Relaxed point defects in BaPt4 (R-3m)

Each is one defect in a periodic cell, named by the atoms that it adds and removes. Nearby atoms may have rearranged, and its site needn't be the most stable one. Unless it was free, the lattice is the bulk crystal's, which may come from another functional.

One interstitial C atom (Ba18CPt72), relaxed in r2SCAN with the lattice free:
91
Lattice="8.3965 4.8645 -0.0142 -16.793 0 0 -16.793 -3.3074 22.0178" pbc="T T T"
Ba -16.797 0.008 2.105
Ba -11.193 0.008 2.107
Ba -5.59 0.008 2.105
Pt -13.99 1.627 2.141
Pt -8.397 1.627 2.141
Pt -2.797 1.624 2.136
Pt -11.193 3.258 2.149
Pt -5.608 3.257 2.106
Pt 0.015 3.257 2.106
Pt -4.208 2.464 4.237
Pt -1.386 2.464 4.237
Pt -14.016 0.006 4.274
Pt -8.37 0.006 4.274
Pt -2.797 0.039 4.31
Pt -12.612 2.439 4.296
Pt -9.775 2.439 4.296
Pt -6.995 2.436 4.267
Pt 1.401 2.436 4.267
Ba -16.822 -0.006 6.304
Ba -5.564 -0.006 6.304
Ba -11.193 0.072 6.305
Pt -2.797 1.84 6.409
Pt -11.193 3.243 6.418
Pt -5.592 3.242 6.409
Pt -0.002 3.242 6.409
Pt -14.063 1.577 6.461
Pt -8.324 1.577 6.461
Pt -19.59 0.207 8.452
Pt -12.68 2.321 8.593
Pt -9.707 2.321 8.593
Pt -15.416 2.395 8.643
Pt -6.97 2.395 8.643
Pt -4.209 2.483 8.635
Pt -1.385 2.483 8.635
Pt -14.034 -0.036 8.657
Pt -8.352 -0.036 8.657
C -11.193 3.395 9.401
Ba -11.193 -0.064 10.3
Ba -16.813 -0.044 10.256
Ba -5.574 -0.044 10.256
Pt -16.786 3.19 10.994
Pt -5.601 3.19 10.994
Pt -11.193 3.105 11.303
Ba -14.024 1.538 11.781
Ba -8.363 1.538 11.781
Ba -19.59 1.558 11.753
Pt -16.793 1.545 13.339
Pt -5.593 1.545 13.339
Pt -23.793 -0.882 13.353
Pt -21.011 -0.878 13.423
Pt -18.169 -0.878 13.423
Pt -15.386 -0.882 13.353
Pt -12.592 -0.904 13.353
Pt -9.795 -0.904 13.353
Pt -11.193 1.495 13.477
Pt -11.193 -0.159 15.531
Pt -22.423 -0.055 15.51
Pt -16.757 -0.055 15.51
Pt -25.183 -1.696 15.562
Pt -19.59 -1.691 15.593
Pt -13.996 -1.696 15.562
Ba -19.59 1.521 15.654
Ba -13.975 1.549 15.661
Ba -8.411 1.549 15.661
Pt -26.588 -0.901 17.7
Pt -23.787 -0.879 17.693
Pt -21.003 -0.879 17.696
Pt -18.176 -0.879 17.696
Pt -15.393 -0.879 17.693
Pt -12.591 -0.901 17.7
Pt -22.398 1.546 17.688
Pt -16.782 1.546 17.688
Pt -11.193 1.526 17.675
Pt -19.59 -1.705 19.84
Pt -22.401 -0.064 19.832
Pt -16.779 -0.064 19.832
Pt -11.193 -0.081 19.829
Pt -25.191 -1.688 19.852
Pt -13.988 -1.688 19.852
Ba -19.59 1.542 19.86
Ba -13.988 1.555 19.86
Ba -8.399 1.555 19.86
Pt -30.78 -3.303 21.999
Pt -25.192 -3.303 21.999
Pt -29.379 -0.873 22.006
Pt -26.593 -0.873 22.006
Pt -23.794 -0.874 21.995
Pt -20.988 -0.878 21.989
Pt -18.191 -0.878 21.989
Pt -15.386 -0.874 21.995
Pt -11.193 1.552 21.99
